Relaxed structures from a DFT study of one Fe atom on free-standing monolayer 1T-TiS2 with two S vacancies, one in each face and as close as they can be

They can include metastable forms and reference structures, such as a clean host or a free molecule. Learned potentials proposed many of the starting structures, and made any amorphous part.

A slab (FeS30Ti16, net moment 4 μB), relaxed in r2SCAN+rVV10:
47
Lattice="13.645 0 0 -6.8225 11.8169 0 0 0 17" pbc="T T F"
S 4.374 2.599 6.699
S 10.987 2.657 6.673
S 7.678 2.559 6.758
S -0.856 5.497 6.796
S 2.599 5.456 6.78
S 9.33 5.494 6.797
S 7.704 8.303 6.828
S 0.846 8.392 6.785
S 2.562 11.329 6.784
S -0.871 11.393 6.75
S 0.819 2.376 6.908
S 5.981 5.509 6.859
S -2.586 8.403 6.86
S 4.299 8.446 6.89
S -4.439 11.379 6.998
Ti 2.85 1.686 8.04
Ti -1.099 1.993 8.12
Ti 6.085 1.549 8.218
Ti 9.322 1.546 8.154
Ti 0.898 4.544 8.192
Ti 7.682 4.477 8.245
Ti -2.644 4.634 8.214
Ti -0.856 7.434 8.182
Ti 2.49 7.355 8.198
Ti -2.44 10.407 8.197
Ti 0.751 10.37 8.182
Ti 4.341 4.561 8.265
Ti -4.215 7.321 8.349
Ti -5.71 9.969 8.311
Ti 3.915 10.24 8.315
Ti 5.978 7.425 8.362
S 11.285 0.523 9.364
S 7.702 0.529 9.616
S 4.245 0.586 9.575
S 2.569 3.438 9.581
S 5.965 3.466 9.647
S 9.384 3.451 9.614
S 0.837 6.439 9.645
S -0.848 9.399 9.645
S 5.983 9.643 9.602
S -0.886 3.598 9.654
S -2.503 6.447 9.73
S 4.245 6.447 9.703
S 2.431 9.345 9.713
S 7.675 6.277 9.796
S -4.095 9.357 9.837
Fe 7.623 8.371 10.327

A slab (FeS30Ti16), relaxed in r2SCAN+rVV10:
47
Lattice="13.645 0 0 -6.8225 11.8169 0 0 0 17" pbc="T T F"
S 4.365 2.522 6.969
S 11.01 2.51 7.012
S -0.857 5.435 7.036
S 2.606 5.431 7.022
S 9.347 5.398 7.033
S 7.679 8.286 7.014
S -2.542 8.359 7.039
S -0.82 11.362 7.017
S 0.839 2.395 7.075
S 7.681 2.476 7.069
S 5.983 5.416 7.072
S 0.862 8.38 7.053
S 4.27 8.461 7.145
S -4.335 11.347 7.074
S 2.641 11.29 7.142
Ti 2.789 1.611 8.263
Ti 9.385 1.496 8.441
Ti -0.945 1.834 8.419
Ti 0.883 4.506 8.415
Ti -0.851 7.39 8.436
Ti 5.989 7.389 8.442
Ti -5.701 10.085 8.425
Ti -2.466 10.337 8.421
Ti 6.069 1.468 8.505
Ti 7.683 4.439 8.545
Ti -2.615 4.539 8.473
Ti 4.306 4.525 8.512
Ti -4.197 7.282 8.473
Ti 2.502 7.322 8.461
Ti 0.768 10.33 8.469
Ti 4.009 10.2 8.718
S 4.214 0.531 9.807
S 2.565 3.386 9.805
S 7.666 0.499 9.904
S 11.147 0.55 9.883
S -0.829 3.509 9.911
S 5.976 3.452 9.898
S 9.387 3.454 9.899
S -2.524 6.423 9.923
S 0.837 6.392 9.887
S 4.261 6.397 9.902
S 7.682 6.408 9.899
S -4.201 9.348 9.914
S -0.872 9.343 9.889
S 6.045 9.388 9.874
Fe 6.399 11.58 9.915
S 2.452 9.296 10.031

A slab (FeS30Ti16, net moment 2 μB), relaxed in r2SCAN+rVV10:
47
Lattice="13.645 0 0 -6.8225 11.8169 0 0 0 17" pbc="T T F"
S 4.338 2.509 6.974
S 10.99 2.491 7.013
S -0.88 5.421 7.031
S 2.581 5.419 7.026
S 9.325 5.385 7.033
S -2.568 8.346 7.032
S 7.651 8.276 7.015
S -0.84 11.349 7.023
S 0.813 2.38 7.075
S 7.657 2.462 7.07
S 5.956 5.404 7.074
S 0.841 8.365 7.05
S 4.249 8.448 7.148
S -4.355 11.334 7.072
S 2.618 11.277 7.143
Ti 2.766 1.596 8.27
Ti 9.366 1.484 8.447
Ti -0.966 1.815 8.423
Ti 0.86 4.492 8.412
Ti -0.877 7.379 8.432
Ti -5.73 10.077 8.424
Ti -2.499 10.322 8.416
Ti 6.048 1.457 8.509
Ti 7.662 4.425 8.538
Ti 4.285 4.509 8.517
Ti 11.009 4.527 8.468
Ti 2.481 7.314 8.461
Ti 9.422 7.275 8.471
Ti 5.968 7.373 8.451
Ti 0.748 10.316 8.463
Ti 3.992 10.19 8.72
S 4.189 0.516 9.809
S 2.538 3.372 9.807
S 7.642 0.483 9.904
S 11.117 0.54 9.891
S 5.953 3.439 9.899
S 9.366 3.444 9.898
S -0.853 3.498 9.908
S -2.545 6.409 9.919
S 0.814 6.377 9.885
S 4.236 6.383 9.903
S 7.663 6.393 9.9
S -4.22 9.332 9.91
S -0.894 9.333 9.888
S 6.024 9.366 9.89
Fe 6.365 11.557 9.91
S 2.426 9.279 10.026

A slab (FeS30Ti16), relaxed in r2SCAN+rVV10:
47
Lattice="13.645 0 0 -6.8225 11.8169 0 0 0 17" pbc="T T F"
S 4.28 2.468 6.827
S 7.739 2.501 6.848
S -2.556 8.365 6.816
S -0.774 11.338 6.844
S 9.381 5.418 6.858
S 5.943 5.452 6.859
S 0.882 8.424 6.93
S 7.65 8.447 6.904
S -4.287 11.315 6.91
S -0.793 5.418 7.002
S 2.479 5.455 6.966
S 4.286 8.513 7.03
S 11.244 2.423 7.101
S 2.719 11.333 7.105
Ti -2.479 10.309 8.21
Ti 2.919 1.365 8.315
Ti 6.061 1.533 8.27
Ti 4.241 4.478 8.276
Ti 7.666 4.483 8.289
Ti -4.24 7.345 8.261
Ti 5.974 7.371 8.279
Ti -0.898 7.532 8.292
Ti 0.81 10.385 8.298
Ti 9.228 1.548 8.375
Ti -2.604 4.613 8.372
Ti 2.582 7.431 8.369
Ti -5.785 10.187 8.453
Ti 0.842 4.816 8.574
Ti 4.08 10.206 8.687
Ti 12.343 1.831 8.969
S 0.709 0.71 9.263
S 2.484 3.372 9.56
S 4.369 0.463 9.742
S 5.958 3.481 9.674
S 9.321 3.529 9.746
S 4.278 6.355 9.734
S 7.698 6.394 9.696
S -0.832 9.426 9.734
S 7.625 0.527 9.772
S -2.574 6.53 9.761
S -4.174 9.362 9.777
S 0.838 6.606 9.892
S 6.066 9.17 9.886
S 2.445 9.327 9.94
S -0.885 3.763 10.019
Fe 5.945 11.277 10.075
S 10.874 0.551 10.184

A slab (FeS30Ti16, net moment 1 μB), relaxed in r2SCAN+rVV10:
47
Lattice="13.645 0 0 -6.8225 11.8169 0 0 0 17" pbc="T T F"
S 7.796 8.426 6.804
S -3.925 11.294 6.799
S 4.364 2.549 6.916
S 5.95 5.47 7.033
S -2.466 8.309 7.013
S -0.702 11.398 7.003
S 7.729 2.558 7.083
S 2.453 5.444 7.149
S 9.386 5.417 7.089
S 0.825 8.422 7.139
S 4.081 8.454 7.055
Fe 5.93 9.609 7.117
S -0.815 5.383 7.218
S 2.611 11.397 7.221
S 11.099 2.485 7.287
S 0.522 0.768 8.053
Ti 2.903 1.429 8.245
Ti -5.483 10.273 8.229
Ti 5.933 7.34 8.438
Ti -2.377 10.349 8.369
Ti 6.08 1.548 8.461
Ti 4.242 4.464 8.461
Ti 7.659 4.495 8.532
Ti -4.174 7.362 8.469
Ti 2.52 7.435 8.55
Ti -0.885 7.485 8.516
Ti 0.742 10.383 8.543
Ti -2.641 4.593 8.624
Ti 9.216 1.555 8.654
Ti 0.847 4.764 8.739
Ti 3.886 10.318 8.799
Ti 12.332 1.765 9.004
S 6.108 9.699 9.434
S 2.46 3.275 9.675
S 4.249 0.509 9.807
S -4.164 9.421 9.837
S 5.91 3.506 9.889
S 4.29 6.443 9.887
S 7.636 6.542 9.852
S 7.558 0.531 10.01
S 9.272 3.57 10.017
S -2.592 6.527 10
S -0.865 9.375 9.961
S 0.836 6.533 10.096
S 2.391 9.312 10.116
S 10.905 0.479 10.201
S -0.866 3.629 10.158

A slab (FeS30Ti16, net moment 2 μB), relaxed in r2SCAN+rVV10:
47
Lattice="13.645 0 0 -6.8225 11.8169 0 0 0 17" pbc="T T F"
S -3.628 11.458 6.546
S 4.431 2.584 7.034
Fe -5.626 10.785 6.999
S -2.587 8.3 7.168
S -0.627 11.394 7.151
S 7.776 2.553 7.274
S -0.818 5.399 7.344
S 9.355 5.436 7.305
S 2.48 5.499 7.298
S 5.958 5.542 7.319
S 0.876 8.431 7.286
S 7.619 8.58 7.428
S 11.143 2.455 7.461
S 4.281 8.549 7.528
S 2.719 11.343 7.522
Ti 2.908 1.339 8.258
Ti -2.494 10.351 8.416
S 0.559 0.454 8.573
Ti 6.108 1.565 8.604
Ti 4.183 4.392 8.606
Ti -0.878 7.539 8.628
Ti 7.656 4.505 8.746
Ti -4.16 7.346 8.718
Ti 0.755 10.411 8.697
Ti -2.609 4.588 8.782
Ti 2.512 7.434 8.754
Ti 9.258 1.539 8.857
Ti 0.841 4.796 8.866
Ti 5.801 7.278 8.866
Ti 12.338 1.75 9.204
Ti 3.958 10.227 9.175
Ti 7.675 9.951 9.281
S 2.401 3.205 9.713
S 4.223 0.488 9.857
S 5.896 3.459 10.057
S 7.676 6.463 10.134
S -0.881 9.438 10.052
S 7.559 0.53 10.179
S 9.316 3.564 10.195
S 4.177 6.322 10.188
S -2.528 6.51 10.17
S 0.785 6.566 10.235
S -4.007 9.377 10.184
S -0.841 3.635 10.308
S 2.339 9.315 10.364
S 5.828 9.342 10.449
S 10.936 0.516 10.454

A slab (FeS30Ti16, net moment 2 μB), relaxed in r2SCAN+rVV10:
47
Lattice="13.645 0 0 -6.8225 11.8169 0 0 0 17" pbc="T T F"
S -3.701 11.307 6.7
S 4.423 2.554 6.921
S 7.732 2.541 7.139
S 10.992 2.533 7.143
S -0.83 5.413 7.15
S 2.525 5.447 7.108
S -2.581 8.328 7.133
S 0.862 8.398 7.128
S -0.705 11.368 7.084
S 0.57 1.393 7.158
S 5.987 5.521 7.188
S 9.328 5.479 7.162
S 4.294 8.492 7.312
Fe -5.768 11.034 7.302
S 2.674 11.308 7.295
S 7.599 8.679 7.357
Ti 2.862 1.466 8.151
Ti 6.107 1.537 8.512
Ti 4.242 4.426 8.498
Ti -0.85 7.47 8.482
Ti -2.544 10.358 8.499
Ti 0.765 10.38 8.534
Ti 9.289 1.513 8.643
Ti 12.462 1.741 8.628
Ti 7.661 4.488 8.621
Ti -2.624 4.551 8.587
Ti 0.866 4.708 8.624
Ti -4.163 7.322 8.643
Ti 2.534 7.377 8.563
Ti 5.84 7.309 8.711
Ti 3.988 10.197 8.919
Ti 7.723 9.935 9.259
S 2.444 3.248 9.669
S 4.184 0.526 9.803
S -0.818 9.367 9.943
S 7.622 0.499 10.023
S 11.142 0.499 10.027
S -0.826 3.504 9.971
S 5.919 3.455 9.95
S 9.35 3.513 10.023
S 4.178 6.337 10.032
S -2.5 6.44 10.027
S 7.677 6.448 10.026
S 0.805 6.464 10.029
S -3.951 9.32 10.187
S 2.383 9.289 10.151
S 5.779 9.331 10.3

A slab (FeS30Ti16, net moment 2 μB), relaxed in r2SCAN+rVV10:
47
Lattice="13.645 0 0 -6.8225 11.8169 0 0 0 17" pbc="T T F"
S 5.577 11.101 6.325
S 4.316 8.174 7.481
S 2.412 11.47 7.482
S 4.251 2.457 7.553
S 7.479 2.526 7.572
S 5.925 5.217 7.573
Fe 0.24 0.139 7.713
S 0.724 2.407 7.71
S 2.474 5.377 7.689
S 0.812 8.349 7.675
S -4.375 11.242 7.709
S -0.931 11.272 7.687
S 11.016 2.45 7.787
S -0.912 5.396 7.802
S 9.342 5.395 7.77
S -2.608 8.331 7.802
S 7.629 8.318 7.786
Ti 4.408 10.426 8.099
Ti 2.705 1.561 8.908
Ti 9.021 1.633 8.907
Ti 5.925 7 8.907
Ti 2.583 7.454 9.05
Ti 5.88 1.44 9.11
Ti 4.186 4.374 9.112
Ti -0.876 7.376 9.104
Ti 0.918 10.332 9.05
Ti -0.979 1.803 9.169
Ti 7.586 4.382 9.179
Ti 0.868 4.53 9.194
Ti -5.752 10.07 9.17
Ti -2.469 10.311 9.195
Ti 10.96 4.497 9.262
Ti 9.373 7.244 9.262
S 5.884 11.278 9.834
S 2.833 9.516 10.158
S 7.691 0.47 10.45
S 4.252 6.429 10.449
S 4.125 0.491 10.502
S 2.488 3.33 10.499
S 5.87 3.392 10.542
S 0.903 6.449 10.53
S -0.789 9.378 10.531
S 9.304 3.337 10.555
S 7.54 6.393 10.555
S -0.855 3.477 10.676
S -2.529 6.42 10.655
S -4.24 9.339 10.675

A slab (FeS30Ti16), relaxed in r2SCAN+rVV10:
47
Lattice="13.645 0 0 -6.8225 11.8169 0 0 0 17" pbc="T T F"
S -4.056 11.27 6.816
Fe 0.874 0.543 6.922
S 7.703 8.058 6.982
S 4.372 2.494 7.06
S 0.752 2.65 7.114
S 5.98 5.215 7.109
S 10.993 2.459 7.224
S 9.392 5.29 7.24
S -0.807 11.293 7.228
S 7.649 2.395 7.266
S -0.881 5.426 7.305
S 2.54 5.466 7.266
S -2.503 8.291 7.254
S 0.86 8.34 7.326
S 2.449 11.359 7.257
S 4.334 8.449 7.44
S 6.11 11.112 7.739
Ti -5.524 9.99 8.032
Ti 2.738 1.614 8.312
Ti 5.977 7.006 8.427
Ti 12.604 1.634 8.547
Ti 4.236 4.39 8.631
Ti 9.422 7.207 8.629
Ti -2.409 10.272 8.625
Ti 6.007 1.435 8.701
Ti 7.715 4.288 8.708
Ti 0.844 4.451 8.721
Ti 11.058 4.476 8.74
Ti -0.848 7.337 8.711
Ti 2.577 7.344 8.723
Ti 0.757 10.288 8.729
Ti 3.899 10.456 8.683
Ti 9.297 1.512 8.79
S 4.099 0.487 9.895
S -4.425 9.398 9.899
S 2.532 3.308 9.969
S 4.339 6.366 10.034
S 7.611 6.402 9.999
S 11.105 0.505 10.089
S -0.832 3.374 10.097
S 5.936 3.397 10.071
S -2.562 6.403 10.143
S 0.875 6.369 10.141
S 7.592 0.482 10.155
S 9.374 3.455 10.184
S -0.92 9.32 10.152
S 2.539 9.353 10.173

A slab (FeS30Ti16), relaxed in r2SCAN+rVV10:
47
Lattice="13.645 0 0 -6.8225 11.8169 0 0 0 17" pbc="T T F"
S 0.824 2.642 6.732
S 4.343 2.523 6.817
S 11.035 2.5 6.873
S -0.903 5.503 6.865
S 2.668 5.552 6.89
S 7.694 2.434 7.004
S 9.355 5.442 7.028
S 6.06 5.457 7.017
S 0.93 8.396 6.988
Fe 6.18 10.03 7.001
S -2.57 8.427 7.11
S 4.449 8.542 7.1
S -0.841 11.241 7.062
S 2.716 11.296 7.104
S 7.731 8.352 7.24
S -6.158 11.724 7.919
Ti 2.609 1.82 8.08
Ti -0.937 1.805 8.207
Ti 0.873 4.564 8.179
Ti 4.353 4.515 8.347
Ti 6.006 1.447 8.384
Ti 9.363 1.484 8.446
Ti -2.579 4.518 8.356
Ti -0.739 7.31 8.369
Ti 2.543 7.358 8.406
Ti 0.958 10.336 8.426
Ti 7.714 4.394 8.475
Ti 5.955 7.221 8.63
Ti -4.096 7.262 8.594
Ti -2.243 10.148 8.645
Ti 4.141 10.291 8.766
Ti 7.659 9.732 9.11
S 3.975 0.476 9.491
S 2.528 3.433 9.64
S 11.322 0.588 9.731
S -0.753 3.481 9.698
S 7.673 0.519 9.844
S 5.944 3.391 9.795
S 9.446 3.437 9.839
S 0.921 6.379 9.79
S -2.397 6.32 9.903
S 4.197 6.306 9.893
S 7.732 6.288 9.948
S -0.671 9.279 9.958
S 2.503 9.271 9.976
S -4.017 9.242 10.118
S 5.823 9.169 10.268

A slab (FeS30Ti16, net moment 4 μB), relaxed in r2SCAN+rVV10:
47
Lattice="13.645 0 0 -6.8225 11.8169 0 0 0 17" pbc="T T F"
S -4.101 11.176 6.733
S 4.375 2.474 6.807
S -2.471 8.242 6.87
S 7.712 8.265 6.873
S -0.665 11.319 6.886
Fe 11.828 0.281 6.987
S 7.78 2.487 7.007
S 9.416 5.341 7.02
S 5.977 5.415 6.999
S 0.927 8.389 6.994
S -0.788 5.34 7.118
S 2.514 5.431 7.06
S 4.334 8.48 7.101
S 2.825 11.372 7.098
S 11.125 2.462 7.251
S 0.296 0.594 7.942
Ti 2.899 1.325 8.077
Ti -5.689 10.066 8.207
Ti -2.427 10.279 8.19
Ti 6.1 1.477 8.334
Ti 4.277 4.433 8.376
Ti -4.188 7.275 8.359
Ti 5.985 7.334 8.444
Ti 2.622 7.445 8.431
Ti -0.852 7.477 8.363
Ti 0.821 10.307 8.417
Ti 7.681 4.442 8.467
Ti 9.228 1.519 8.627
Ti -2.566 4.585 8.593
Ti 0.877 4.762 8.645
Ti 4.163 10.223 8.763
Ti 12.283 1.728 9.116
S 2.43 3.173 9.501
S 4.258 0.44 9.642
S -4.161 9.372 9.703
S 6.184 9.477 9.716
S 5.922 3.418 9.793
S 4.314 6.358 9.838
S 7.714 6.424 9.833
S -0.825 9.37 9.787
S 7.578 0.446 9.895
S -2.531 6.54 9.9
S 9.324 3.513 9.95
S 0.893 6.549 9.964
S 2.466 9.313 9.976
S -0.808 3.678 10.119
S 10.874 0.426 10.266

A slab (FeS30Ti16, net moment 6 μB), relaxed in r2SCAN+rVV10:
47
Lattice="13.645 0 0 -6.8225 11.8169 0 0 0 17" pbc="T T F"
S 7.645 7.839 6.548
S -3.835 11.547 6.547
S 6.1 10.817 6.891
S 5.885 5.106 6.98
S 4.223 8.286 7.004
S -2.638 8.368 7.022
S 4.366 2.514 7.087
S 7.628 2.457 7.106
S 9.397 5.234 7.118
S 0.804 8.357 7.122
Ti -5.437 9.988 7.113
S -0.712 11.352 7.063
S 2.55 11.418 7.097
S 2.381 5.283 7.282
S 11.091 2.476 7.43
S -0.846 5.334 7.366
S 0.607 1.707 8.047
Ti 5.949 6.998 8.1
Ti 4.138 10.339 8.228
Ti 9.291 7.197 8.308
Ti -2.465 10.419 8.316
Ti 2.909 1.363 8.371
Ti 2.557 7.379 8.454
Ti -0.989 7.507 8.514
Ti 6.032 1.467 8.638
Ti 9.132 1.603 8.576
Ti 7.622 4.329 8.62
Ti 0.818 10.322 8.563
Ti 4.172 4.334 8.671
Ti 10.955 4.614 8.791
Ti 0.774 4.647 8.943
Fe 6.959 11.387 8.922
Ti 12.354 1.921 9.194
S -4.941 9.85 9.323
S 4.345 6.454 9.806
S 7.542 6.54 9.762
S 2.692 9.35 9.826
S 4.242 0.388 9.936
S -0.913 9.425 9.913
S 7.716 0.424 10.041
S 2.556 3.295 9.968
S -2.731 6.66 9.982
S 5.931 3.431 10.054
S 9.301 3.429 10.109
S 0.851 6.579 10.083
S 4.954 11.685 10.084
S -0.958 3.768 10.453

A slab (FeS30Ti16, net moment 4 μB), relaxed in r2SCAN+rVV10:
47
Lattice="13.645 0 0 -6.8225 11.8169 0 0 0 17" pbc="T T F"
Fe 0.833 0.482 6.729
S 5.78 11.219 6.749
S 4.314 2.491 7.191
S 7.493 2.491 7.237
S 0.828 2.606 7.171
S 5.903 5.245 7.236
S -4.154 11.234 7.177
S 10.955 2.414 7.308
S 4.242 8.285 7.342
S 7.564 8.284 7.31
S 2.471 11.35 7.345
S -0.913 5.407 7.437
S 2.469 5.439 7.405
S 9.349 5.402 7.391
S -2.596 8.325 7.445
S -0.878 11.236 7.41
S 0.806 8.344 7.455
Ti 12.742 1.435 8.355
Ti 4.196 10.302 8.422
Ti 7.611 10.322 8.357
Ti 2.714 1.572 8.45
Ti 9.03 1.612 8.592
Ti 5.907 7.016 8.592
Ti 5.896 1.44 8.797
Ti 4.195 4.387 8.792
Ti 7.615 4.397 8.801
Ti 11.024 4.402 8.824
Ti -0.914 7.35 8.816
Ti 9.324 7.346 8.828
Ti 0.82 4.441 8.866
Ti 2.516 7.349 8.851
Ti -2.561 10.31 8.877
Ti 0.805 10.322 8.859
S 5.9 11.289 9.879
S -0.9 3.14 10.037
S -4.557 9.471 10.038
S 4.079 0.51 10.119
S 2.478 3.284 10.117
S 2.752 9.467 10.102
S 7.668 0.507 10.187
S 9.327 3.348 10.172
S 5.889 3.404 10.195
S -2.649 6.355 10.241
S 4.267 6.391 10.182
S 7.561 6.41 10.169
S 0.82 6.352 10.266
S -0.915 9.354 10.271
